Relaxed crystal structures

MoCo3 (R-3m), relaxed in r2SCAN:
{"group": "R-3m", "cell": {"a": 5.071, "c": 18.538}, "sites": [["Mo", "3a", 0, 0, 0], ["Mo", "6c", 0, 0, 0.2184], ["Co", "9e", 0.5, 0, 0], ["Co", "18h", 0.4949, 0.5051, 0.2226]]}

Mn2MoGa (I4/mmm), relaxed in r2SCAN:
{"group": "I4/mmm", "cell": {"a": 3.719, "c": 8.293}, "sites": [["Mn", "4d", 0, 0.5, 0.25], ["Mo", "2a", 0, 0, 0], ["Ga", "2b", 0, 0, 0.5]]}

Mo3Mn4Al (R-3m), relaxed in r2SCAN:
{"group": "R-3m", "cell": {"a": 4.33, "c": 21.257}, "sites": [["Al", "3a", 0, 0, 0], ["Mo", "3b", 0, 0, 0.5], ["Mo", "6c", 0, 0, 0.255], ["Mn", "6c", 0, 0, 0.1272], ["Mn", "6c", 0, 0, 0.3788]]}

Mo2Mn4AlSi (R-3m), relaxed in r2SCAN:
{"group": "R-3m", "cell": {"a": 4.296, "c": 21.038}, "sites": [["Al", "3a", 0, 0, 0], ["Si", "3b", 0, 0, 0.5], ["Mo", "6c", 0, 0, 0.2491], ["Mn", "6c", 0, 0, 0.1256], ["Mn", "6c", 0, 0, 0.3759]]}

Mo2Mn4ZnAl (R-3m), relaxed in r2SCAN:
{"group": "R-3m", "cell": {"a": 4.341, "c": 21.266}, "sites": [["Al", "3a", 0, 0, 0], ["Zn", "3b", 0, 0, 0.5], ["Mo", "6c", 0, 0, 0.2508], ["Mn", "6c", 0, 0, 0.1256], ["Mn", "6c", 0, 0, 0.3756]]}

Mo2Mn4ZnAl (R-3m), relaxed in PBE:
{"group": "R-3m", "cell": {"a": 4.166, "c": 20.425}, "sites": [["Al", "3a", 0, 0, 0], ["Zn", "3b", 0, 0, 0.5], ["Mo", "6c", 0, 0, 0.2499], ["Mn", "6c", 0, 0, 0.1245], ["Mn", "6c", 0, 0, 0.3746]]}

Mo2Mn4GaAl (R-3m), relaxed in r2SCAN:
{"group": "R-3m", "cell": {"a": 4.336, "c": 21.249}, "sites": [["Al", "3a", 0, 0, 0], ["Ga", "3b", 0, 0, 0.5], ["Mo", "6c", 0, 0, 0.2502], ["Mn", "6c", 0, 0, 0.1249], ["Mn", "6c", 0, 0, 0.375]]}

TiMo2Mn4Al (R-3m), relaxed in r2SCAN:
{"group": "R-3m", "cell": {"a": 4.155, "c": 20.624}, "sites": [["Al", "3a", 0, 0, 0], ["Ti", "3b", 0, 0, 0.5], ["Mo", "6c", 0, 0, 0.2545], ["Mn", "6c", 0, 0, 0.1263], ["Mn", "6c", 0, 0, 0.3776]]}

Mo2Mn4InAl (R-3m), relaxed in r2SCAN:
{"group": "R-3m", "cell": {"a": 4.417, "c": 21.771}, "sites": [["Al", "3a", 0, 0, 0], ["In", "3b", 0, 0, 0.5], ["Mo", "6c", 0, 0, 0.2515], ["Mn", "6c", 0, 0, 0.1207], ["Mn", "6c", 0, 0, 0.3721]]}
